Relaxed crystal structures

YAs (P63/mmc), relaxed in r2SCAN:
{"group": "P6_3/mmc", "cell": {"a": 4.106, "c": 20.558}, "sites": [["Y", "2a", 0, 0, 0], ["Y", "4f", "1/3", "2/3", 0.1636], ["As", "2b", 0, 0, 0.25], ["As", "4f", "1/3", "2/3", 0.5821]]}

YAlSi (P63/mmc), relaxed in r2SCAN:
{"group": "P6_3/mmc", "cell": {"a": 4.163, "c": 16.068}, "sites": [["Y", "2a", 0, 0, 0], ["Y", "2b", 0, 0, 0.25], ["Si", "4f", "1/3", "2/3", 0.122], ["Al", "4f", "1/3", "2/3", 0.6282]]}

YAlGe (P63/mmc), relaxed in r2SCAN:
{"group": "P6_3/mmc", "cell": {"a": 4.21, "c": 16.235}, "sites": [["Y", "2a", 0, 0, 0], ["Y", "2b", 0, 0, 0.25], ["Ge", "4f", "1/3", "2/3", 0.1207], ["Al", "4f", "1/3", "2/3", 0.6299]]}

YBeSi (P63/mmc), relaxed in PBEsol:
{"group": "P6_3/mmc", "cell": {"a": 3.855, "c": 15.869}, "sites": [["Y", "2a", 0, 0, 0], ["Y", "2b", 0, 0, 0.25], ["Si", "4f", "1/3", "2/3", 0.1243], ["Be", "4f", "1/3", "2/3", 0.6267]]}

YGaAl (P63/mmc), relaxed in r2SCAN:
{"group": "P6_3/mmc", "cell": {"a": 4.351, "c": 15.135}, "sites": [["Y", "2a", 0, 0, 0], ["Y", "2b", 0, 0, 0.25], ["Ga", "4f", "1/3", "2/3", 0.1164], ["Al", "4f", "1/3", "2/3", 0.6338]]}

YNiAs (P63/mmc), relaxed in PBEsol:
{"group": "P6_3/mmc", "cell": {"a": 4.008, "c": 15.217}, "sites": [["Y", "2a", 0, 0, 0], ["Y", "2b", 0, 0, 0.25], ["As", "4f", "1/3", "2/3", 0.1214], ["Ni", "4f", "1/3", "2/3", 0.6322]]}

YGaAl (P63/mmc), relaxed in PBEsol:
{"group": "P6_3/mmc", "cell": {"a": 4.375, "c": 14.459}, "sites": [["Y", "2a", 0, 0, 0], ["Y", "2b", 0, 0, 0.25], ["Ga", "4f", "1/3", "2/3", 0.1174], ["Al", "4f", "1/3", "2/3", 0.6319]]}

YMgSi (P63/mmc), relaxed in r2SCAN:
{"group": "P6_3/mmc", "cell": {"a": 4.45, "c": 15.224}, "sites": [["Y", "2a", 0, 0, 0], ["Y", "2b", 0, 0, 0.25], ["Si", "4f", "1/3", "2/3", 0.1133], ["Mg", "4f", "1/3", "2/3", 0.6355]]}

YZnAl (P63/mmc), relaxed in r2SCAN:
{"group": "P6_3/mmc", "cell": {"a": 4.439, "c": 14.48}, "sites": [["Y", "2a", 0, 0, 0], ["Y", "2b", 0, 0, 0.25], ["Zn", "4f", "1/3", "2/3", 0.1206], ["Al", "4f", "1/3", "2/3", 0.627]]}

YMgAl (P63/mmc), relaxed in PBEsol:
{"group": "P6_3/mmc", "cell": {"a": 4.816, "c": 13.626}, "sites": [["Y", "2a", 0, 0, 0], ["Y", "2b", 0, 0, 0.25], ["Al", "4f", "1/3", "2/3", 0.1307], ["Mg", "4f", "1/3", "2/3", 0.6164]]}

LiYSi (P63/mmc), relaxed in PBEsol:
{"group": "P6_3/mmc", "cell": {"a": 4.342, "c": 13.976}, "sites": [["Y", "2a", 0, 0, 0], ["Y", "2b", 0, 0, 0.25], ["Si", "4f", "1/3", "2/3", 0.1215], ["Li", "4f", "1/3", "2/3", 0.6075]]}

YInAl (P63/mmc), relaxed in r2SCAN:
{"group": "P6_3/mmc", "cell": {"a": 4.675, "c": 14.58}, "sites": [["Y", "2a", 0, 0, 0], ["Y", "2b", 0, 0, 0.25], ["In", "4f", "1/3", "2/3", 0.1173], ["Al", "4f", "1/3", "2/3", 0.6361]]}

YAl2 (P6/mmm), relaxed in r2SCAN:
{"group": "P6/mmm", "cell": {"a": 4.522, "c": 3.561}, "sites": [["Y", "1a", 0, 0, 0], ["Al", "2d", "1/3", "2/3", 0.5]]}

YMgGa (P63/mmc), relaxed in r2SCAN:
{"group": "P6_3/mmc", "cell": {"a": 4.669, "c": 14.375}, "sites": [["Y", "2a", 0, 0, 0], ["Y", "2b", 0, 0, 0.25], ["Ga", "4f", "1/3", "2/3", 0.1208], ["Mg", "4f", "1/3", "2/3", 0.6189]]}
